Relaxed structures: I4/m Zr5Te4(100) on Fm-3m SrS(100)

4 cells of Zr5Te4(100) on 9 of SrS(100), with [012] along [011]; the film is strained by +1.6% and −3.9% in the plane and +1.4% along its normal. The learned potential PET-MAD placed the film on the substrate, for up to three pairs of terminations. DFT then relaxed up to 6 Å on each side of the interface, with the rest of the substrate held and the rest of the film rigid, and the same atoms of each slab alone.

The interface (54 S, 54 Sr, 48 Te and 60 Zr atoms), relaxed in r2SCAN+rVV10:
216
Lattice="-12.7808 0 0 -4.2603 -12.7808 0 0 0 50.4" pbc="T T F"
S -17.038 -12.777 7.692
S -12.777 -12.777 7.692
S -8.517 -12.777 7.692
Sr -14.907 -10.648 7.738
Sr -10.647 -10.648 7.738
Sr -6.387 -10.648 7.738
S -12.777 -8.517 7.692
S -8.517 -8.517 7.692
S -4.257 -8.517 7.692
Sr -14.907 -6.388 7.738
Sr -10.647 -6.388 7.738
Sr -6.387 -6.388 7.738
S -12.777 -4.257 7.692
S -8.517 -4.257 7.692
S -4.257 -4.257 7.692
Sr -10.647 -2.128 7.738
Sr -6.387 -2.128 7.738
Sr -2.126 -2.128 7.738
Sr -17.036 -12.777 10.68
Sr -12.776 -12.777 10.68
Sr -8.516 -12.777 10.68
S -14.908 -10.646 10.695
S -10.648 -10.646 10.695
S -6.387 -10.646 10.695
Sr -12.776 -8.517 10.68
Sr -8.516 -8.517 10.68
Sr -4.255 -8.517 10.68
S -14.908 -6.386 10.695
S -10.648 -6.386 10.695
S -6.387 -6.386 10.695
Sr -12.776 -4.256 10.68
Sr -8.516 -4.256 10.68
Sr -4.255 -4.256 10.68
S -10.648 -2.126 10.695
S -6.387 -2.126 10.695
S -2.127 -2.126 10.695
Sr -14.911 -10.651 13.702
Sr -10.651 -10.651 13.702
Sr -6.39 -10.651 13.702
S -12.781 -8.521 13.702
S -8.521 -8.521 13.702
S -4.26 -8.521 13.702
Sr -10.651 -6.39 13.702
Sr -6.39 -6.39 13.702
Sr -2.13 -6.39 13.702
S -12.781 -4.26 13.702
S -8.521 -4.26 13.702
S -4.26 -4.26 13.702
Sr -10.651 -2.13 13.702
Sr -6.39 -2.13 13.702
Sr -2.13 -2.13 13.702
S -8.521 0 13.702
S -4.26 0 13.702
S 0 0 13.702
S -14.911 -10.651 16.714
S -10.651 -10.651 16.714
S -6.39 -10.651 16.714
Sr -12.781 -8.521 16.714
Sr -8.521 -8.521 16.714
Sr -4.26 -8.521 16.714
S -10.651 -6.39 16.714
S -6.39 -6.39 16.714
S -2.13 -6.39 16.714
Sr -12.781 -4.26 16.714
Sr -8.521 -4.26 16.714
Sr -4.26 -4.26 16.714
S -10.651 -2.13 16.714
S -6.39 -2.13 16.714
S -2.13 -2.13 16.714
Sr -8.521 0 16.714
Sr -4.26 0 16.714
Sr 0 0 16.714
Sr -14.913 -10.658 19.639
S -17.013 -12.75 19.744
Sr -6.399 -10.65 19.675
S -8.529 -8.512 19.682
Sr -10.666 -6.394 19.72
Sr -6.375 -6.392 19.704
S -12.79 -4.262 19.731
S -8.515 -4.267 19.676
S -4.25 -4.25 19.725
Sr -10.651 -2.133 19.697
Sr -6.393 -2.13 19.748
Sr -2.125 -2.124 19.744
S -4.274 -0.009 19.719
S -12.803 -12.745 19.772
Sr -10.652 -10.649 19.752
S -12.823 -8.56 19.795
S -4.218 -8.555 19.769
Sr -2.129 -6.388 19.773
S -6.428 -10.643 22.537
Sr -8.54 -8.52 22.643
S -6.345 -6.345 22.624
Sr -8.511 -4.262 22.627
S -10.615 -2.115 22.573
Sr -8.526 -12.773 22.7
S -10.672 -10.655 22.74
S -10.669 -6.418 22.662
Sr -4.239 -4.256 22.71
Sr -12.747 -4.244 22.732
S -2.138 -2.126 22.734
Sr -12.749 -8.489 22.82
Sr -4.321 -8.506 22.782
S -14.911 -6.418 22.774
S -6.389 -2.129 22.771
Sr -8.49 -0.034 22.782
Sr -0.06 -0.021 22.755
S -14.893 -10.692 23.698
Te -5.434 -10.7 25.733
Te -9.786 -4.382 25.749
Te -11.847 -1.169 25.745
Te -7.627 -7.596 25.776
Zr -15.436 -11.163 26.269
Zr -4.986 -8.023 26.816
Zr -7.118 -4.917 26.796
Zr -9.201 -1.732 26.78
Zr -7.557 -9.939 27.515
Zr -9.766 -6.685 27.505
Zr -11.861 -3.469 27.523
Zr -1.218 -0.269 27.467
Te -13.138 -11.857 27.977
Te -15.199 -8.742 27.981
Te -4.563 -5.459 28.091
Te -6.687 -2.294 28.079
Zr -4.906 -10.414 28.734
Zr -11.346 -0.773 28.729
Zr -7.085 -7.215 28.769
Zr -9.218 -4.006 28.758
Te -7.484 -12.161 29.319
Te -9.63 -8.976 29.287
Te -11.78 -5.762 29.307
Te -1.111 -2.542 29.3
Zr -14.95 -10.806 30.085
Zr -4.292 -7.619 30.098
Zr -6.43 -4.399 30.125
Zr -8.568 -1.204 30.099
Zr -7.185 -9.612 30.795
Zr -9.306 -6.434 30.778
Zr -11.437 -3.237 30.793
Zr -0.764 -0.022 30.776
Te -10.723 -12.303 31.142
Te -12.851 -9.107 31.146
Te -2.203 -5.915 31.148
Te -4.327 -2.714 31.155
Te -4.468 -10.041 31.765
Te -6.598 -6.846 31.765
Te -8.728 -3.651 31.765
Te -10.858 -0.456 31.765
Zr -8.037 -12.772 32.1
Zr -10.167 -9.577 32.1
Zr -12.297 -6.382 32.1
Zr -1.646 -3.187 32.1
Zr -12.985 -11.547 32.773
Zr -15.115 -8.352 32.773
Zr -4.464 -5.157 32.773
Zr -6.594 -1.961 32.773
Te -7.781 -10.249 33.611
Te -9.911 -7.054 33.611
Te -12.041 -3.859 33.611
Te -1.391 -0.663 33.611
Zr -10.257 -11.973 34.189
Zr -12.387 -8.778 34.189
Zr -14.517 -5.583 34.189
Zr -3.867 -2.388 34.189
Te -14.856 -10.511 34.766
Te -4.205 -7.315 34.766
Te -6.336 -4.12 34.766
Te -8.466 -0.925 34.766
Zr -7.524 -12.398 35.608
Zr -9.654 -9.203 35.608
Zr -11.784 -6.008 35.608
Zr -1.133 -2.813 35.608
Zr -12.47 -11.177 36.276
Zr -14.6 -7.982 36.276
Zr -3.949 -4.787 36.276
Zr -6.079 -1.592 36.276
Te -5.39 -10.713 36.612
Te -7.52 -7.518 36.612
Te -9.65 -4.323 36.612
Te -11.78 -1.128 36.612
Te -9.791 -11.643 37.221
Te -11.921 -8.448 37.221
Te -14.051 -5.253 37.221
Te -3.4 -2.057 37.221
Zr -15.462 -11.159 37.589
Zr -4.811 -7.963 37.589
Zr -6.941 -4.768 37.589
Zr -9.072 -1.573 37.589
Zr -7.687 -9.952 38.281
Zr -9.817 -6.757 38.281
Zr -11.947 -3.562 38.281
Zr -1.297 -0.367 38.281
Te -13.018 -11.823 39.099
Te -15.148 -8.628 39.099
Te -4.497 -5.433 39.099
Te -6.627 -2.238 39.099
Zr -4.911 -10.367 39.624
Zr -7.041 -7.172 39.624
Zr -9.171 -3.977 39.624
Zr -11.301 -0.782 39.624
Te -7.427 -12.075 40.312
Te -9.557 -8.88 40.312
Te -11.687 -5.685 40.312
Te -1.037 -2.49 40.312
Zr -15.055 -10.893 40.934
Zr -4.405 -7.698 40.934
Zr -6.535 -4.503 40.934
Zr -8.665 -1.308 40.934
Zr -4.887 -12.67 41.579
Zr -7.018 -9.475 41.579
Zr -9.148 -6.28 41.579
Zr -11.278 -3.085 41.579
Te -4.404 -10.025 42.716
Te -6.534 -6.829 42.716
Te -8.664 -3.634 42.716
Te -10.794 -0.439 42.716

The strained slab of I4/m Zr5Te4(100) alone (48 Te and 60 Zr atoms), relaxed in r2SCAN+rVV10:
108
Lattice="-12.7808 0 0 -4.2603 -12.7808 0 0 0 30.24" pbc="T T F"
Te -5.445 -10.736 6.61
Te -7.578 -7.545 6.611
Te -9.705 -4.346 6.61
Te -11.838 -1.154 6.611
Zr -15.616 -11.288 7.736
Zr -4.967 -8.089 7.736
Zr -7.095 -4.897 7.735
Zr -9.227 -1.699 7.736
Zr -7.588 -9.884 8.391
Zr -9.721 -6.685 8.391
Zr -11.848 -3.494 8.391
Zr -1.2 -0.294 8.391
Te -13.082 -11.883 9.028
Te -15.213 -8.687 9.026
Te -4.562 -5.492 9.028
Te -6.693 -2.297 9.026
Zr -4.956 -10.411 9.678
Zr -7.086 -7.216 9.678
Zr -9.216 -4.021 9.678
Zr -11.347 -0.826 9.678
Te -7.498 -12.158 10.211
Te -9.627 -8.963 10.209
Te -11.758 -5.767 10.211
Te -1.107 -2.572 10.209
Zr -14.941 -10.801 11.064
Zr -4.29 -7.607 11.063
Zr -6.421 -4.41 11.063
Zr -8.55 -1.216 11.063
Zr -7.173 -9.631 11.695
Zr -9.303 -6.437 11.695
Zr -11.434 -3.241 11.695
Zr -0.783 -0.046 11.695
Te -10.717 -12.307 12.086
Te -12.847 -9.111 12.086
Te -2.196 -5.916 12.086
Te -4.326 -2.721 12.086
Te -4.467 -10.048 12.697
Te -6.597 -6.853 12.697
Te -8.727 -3.658 12.697
Te -10.857 -0.462 12.697
Zr -8.036 -12.779 13.031
Zr -10.166 -9.584 13.031
Zr -12.296 -6.389 13.031
Zr -1.645 -3.193 13.031
Zr -12.984 -11.554 13.704
Zr -15.114 -8.358 13.704
Zr -4.463 -5.163 13.704
Zr -6.593 -1.968 13.704
Te -7.78 -10.256 14.543
Te -9.91 -7.061 14.543
Te -12.04 -3.865 14.543
Te -1.39 -0.67 14.543
Zr -10.256 -11.98 15.12
Zr -12.386 -8.785 15.12
Zr -14.517 -5.59 15.12
Zr -3.866 -2.394 15.12
Te -14.855 -10.517 15.697
Te -4.205 -7.322 15.697
Te -6.335 -4.127 15.697
Te -8.465 -0.932 15.697
Zr -7.523 -12.405 16.54
Zr -9.653 -9.21 16.54
Zr -11.783 -6.015 16.54
Zr -1.133 -2.819 16.54
Zr -12.469 -11.184 17.208
Zr -14.599 -7.989 17.208
Zr -3.949 -4.794 17.208
Zr -6.079 -1.598 17.208
Te -5.389 -10.72 17.544
Te -7.519 -7.525 17.544
Te -9.649 -4.33 17.544
Te -11.78 -1.134 17.544
Te -9.79 -11.65 18.152
Te -11.92 -8.454 18.152
Te -14.05 -5.259 18.152
Te -3.4 -2.064 18.152
Zr -15.461 -11.165 18.521
Zr -4.81 -7.97 18.521
Zr -6.941 -4.775 18.521
Zr -9.071 -1.58 18.521
Zr -7.686 -9.959 19.213
Zr -9.816 -6.764 19.213
Zr -11.946 -3.568 19.213
Zr -1.296 -0.373 19.213
Te -13.017 -11.83 20.03
Te -15.147 -8.635 20.03
Te -4.496 -5.44 20.03
Te -6.626 -2.244 20.03
Zr -4.91 -10.374 20.556
Zr -7.04 -7.179 20.556
Zr -9.171 -3.984 20.556
Zr -11.301 -0.789 20.556
Te -7.426 -12.082 21.244
Te -9.556 -8.887 21.244
Te -11.687 -5.691 21.244
Te -1.036 -2.496 21.244
Zr -15.055 -10.9 21.866
Zr -4.404 -7.705 21.866
Zr -6.534 -4.51 21.866
Zr -8.664 -1.314 21.866
Zr -4.887 -12.677 22.51
Zr -7.017 -9.482 22.51
Zr -9.147 -6.286 22.51
Zr -11.277 -3.091 22.51
Te -4.403 -10.031 23.647
Te -6.533 -6.836 23.647
Te -8.663 -3.641 23.647
Te -10.793 -0.446 23.647
